Relaxed structures from a DFT study of one Pt atom on free-standing graphene with a four-atom hole (one C and its three neighbours)

They can include metastable forms and reference structures, such as a clean host or a free molecule. Learned potentials proposed many of the starting structures, and made any amorphous part.

A slab (C68Pt), relaxed in r2SCAN+rVV10:
69
Lattice="14.7285 0 0 -7.3642 12.7552 0 0 0 14" pbc="T T F"
C 7.362 0.001 7.005
C 9.812 0.047 7.019
C 12.221 0.147 7.014
Pt 14.275 0.271 6.984
C 2.288 1.142 6.972
C 4.849 1.363 6.983
C 7.309 1.424 7.007
C 9.736 1.46 7.03
C 12.107 1.524 7.029
C 1.11 1.91 6.973
C 3.576 1.979 6.972
C 6.071 2.114 6.992
C 13.356 2.112 7.012
C 8.513 2.16 7.019
C 10.912 2.213 7.036
C 1.169 3.377 6.973
C 3.619 3.437 6.968
C -1.257 3.494 7.005
C 6.089 3.542 6.986
C 8.533 3.587 7.013
C 10.976 3.609 7.027
C -0.006 4.177 6.985
C 2.408 4.15 6.967
C 4.86 4.223 6.971
C 12.238 4.249 7.014
C 7.315 4.29 6.995
C 9.758 4.318 7.017
C 0.025 5.603 6.984
C 2.462 5.611 6.967
C -2.453 5.662 7.003
C 4.91 5.679 6.967
C 7.35 5.726 6.984
C 9.794 5.728 7.003
C -1.196 6.336 6.992
C 1.256 6.335 6.975
C -3.676 6.394 7
C 3.696 6.38 6.964
C 6.146 6.45 6.971
C 8.578 6.456 6.989
C -3.64 7.808 6.99
C -1.165 7.751 6.989
C 1.286 7.771 6.979
C 3.744 7.833 6.968
C 6.206 7.918 6.968
C 8.617 7.889 6.98
C -2.383 8.463 6.989
C 0.066 8.475 6.987
C 2.515 8.515 6.976
C -4.86 8.553 6.983
C 4.983 8.609 6.968
C 7.447 8.684 6.971
C -2.349 9.87 6.987
C 0.078 9.903 6.992
C 2.533 9.947 6.988
C -4.8 9.963 6.979
C 5.033 10.069 6.975
C 7.528 10.218 6.971
C -3.542 10.559 6.982
C -1.148 10.603 6.992
C 1.288 10.638 6.997
C 3.752 10.687 6.989
C -5.849 10.929 6.972
C 6.274 10.854 6.974
C -3.655 11.945 6.98
C -1.209 12.019 6.995
C 1.242 12.063 7.008
C 3.718 12.112 7.009
C -5.016 12.371 6.973
C -2.464 12.702 6.986

A slab (C68Pt), relaxed in r2SCAN+rVV10:
69
Lattice="14.7285 0 0 -7.3642 12.7552 0 0 0 14" pbc="T T F"
C 4.914 0.036 0.015
C 2.506 0.136 0.01
Pt 0.449 0.266 0.014
C 12.438 1.131 0.022
C 4.991 1.449 0.014
C 7.417 1.414 0.024
C 9.877 1.353 0.026
C 2.62 1.513 0.008
C 13.616 1.899 0.016
C 11.149 1.969 0.024
C 1.372 2.102 0.009
C 6.214 2.149 0.02
C 8.654 2.104 0.026
C 3.815 2.203 0.01
C -1.172 3.366 0.014
C 11.107 3.427 0.021
C 1.256 3.483 0.01
C 8.637 3.531 0.025
C 3.751 3.598 0.012
C 6.193 3.577 0.02
C 12.318 4.139 0.016
C 0.004 4.166 0.011
C 2.488 4.238 0.011
C 9.866 4.213 0.023
C 4.968 4.307 0.017
C 7.411 4.28 0.024
C -2.463 5.6 0.015
C -0.026 5.592 0.012
C 2.45 5.652 0.015
C 4.933 5.717 0.02
C 7.377 5.716 0.024
C 9.816 5.668 0.021
C -1.258 6.324 0.013
C 1.194 6.325 0.015
C 3.673 6.384 0.019
C 6.149 6.444 0.023
C 8.58 6.44 0.022
C 11.03 6.369 0.017
C 1.163 7.74 0.019
C -3.746 7.823 0.015
C -1.288 7.76 0.015
C 3.639 7.798 0.023
C 6.109 7.879 0.024
C 8.521 7.907 0.021
C -2.517 8.504 0.014
C -0.069 8.464 0.018
C 2.381 8.452 0.023
C 4.857 8.542 0.025
C 9.743 8.599 0.017
C 7.279 8.673 0.023
C -2.535 9.936 0.015
C -0.08 9.893 0.021
C 2.347 9.859 0.026
C 4.798 9.952 0.026
C -5.035 10.059 0.015
C 7.199 10.21 0.021
C 3.54 10.548 0.028
C -1.29 10.627 0.018
C 1.145 10.592 0.025
C -3.755 10.676 0.014
C 8.452 10.844 0.017
C 5.847 10.916 0.024
C 3.652 11.936 0.028
C 1.207 12.008 0.026
C -3.72 12.102 0.012
C -1.245 12.053 0.019
C 5.012 12.363 0.025
C 0 12.745 0.023
C 2.461 12.692 0.028

A slab (C68Pt), relaxed in r2SCAN+rVV10:
69
Lattice="14.7285 0 0 -7.3642 12.7552 0 0 0 14" pbc="T T F"
C 2.197 0.005 6.98
C 4.788 0.008 6.975
C 7.363 0.009 6.974
C 9.937 0.008 6.978
C 12.527 0.003 6.983
C 2.122 1.408 6.992
C 4.777 1.413 6.984
C 7.362 1.41 6.982
C 9.949 1.412 6.986
C 12.605 1.407 6.993
C 3.493 2.106 6.994
C 6.077 2.095 6.988
C 8.648 2.095 6.989
C 11.233 2.105 6.995
C -0.836 2.223 7.004
C 0.833 2.225 7.004
C 3.594 3.516 7.007
C 6.102 3.499 7.002
C 8.624 3.5 7.001
C 11.13 3.515 7.007
C -1.147 3.614 7.018
C 1.143 3.615 7.019
C 4.857 4.199 7.009
C 7.363 4.188 7.006
C 9.869 4.198 7.008
C -2.397 4.267 7.017
C 2.394 4.269 7.018
C -0.002 4.406 7.027
C 4.878 5.616 7.016
C 7.362 5.594 7.014
C 9.847 5.615 7.013
C -2.433 5.696 7.018
C 2.429 5.696 7.021
C -0.002 5.784 7.026
C 6.117 6.29 7.016
C 8.609 6.29 7.014
C -3.675 6.373 7.013
C 3.671 6.373 7.017
C -1.238 6.458 7.019
C 1.234 6.458 7.022
C 6.122 7.698 7.014
C 8.604 7.699 7.011
C -3.697 7.797 7.005
C 3.693 7.798 7.011
C -1.245 7.868 7.007
C 1.241 7.868 7.01
C 7.362 8.34 7.01
C -2.485 8.549 6.998
C 2.482 8.549 7.003
C 4.937 8.472 7.008
C 9.789 8.471 7.002
C -0.002 8.573 7.001
C 7.362 9.72 7.001
C -4.977 9.915 6.992
C 4.974 9.917 6.997
C -2.509 9.973 6.985
C -0.001 9.981 6.985
C 2.506 9.972 6.99
C 6.228 10.509 6.995
C 8.498 10.506 6.992
C -3.76 10.66 6.982
C -1.26 10.673 6.979
C 1.257 10.673 6.981
C 3.757 10.659 6.987
C -3.865 12.077 6.977
C -1.284 12.079 6.973
C 1.282 12.079 6.975
C 3.862 12.076 6.981
Pt 7.372 12.223 6.983
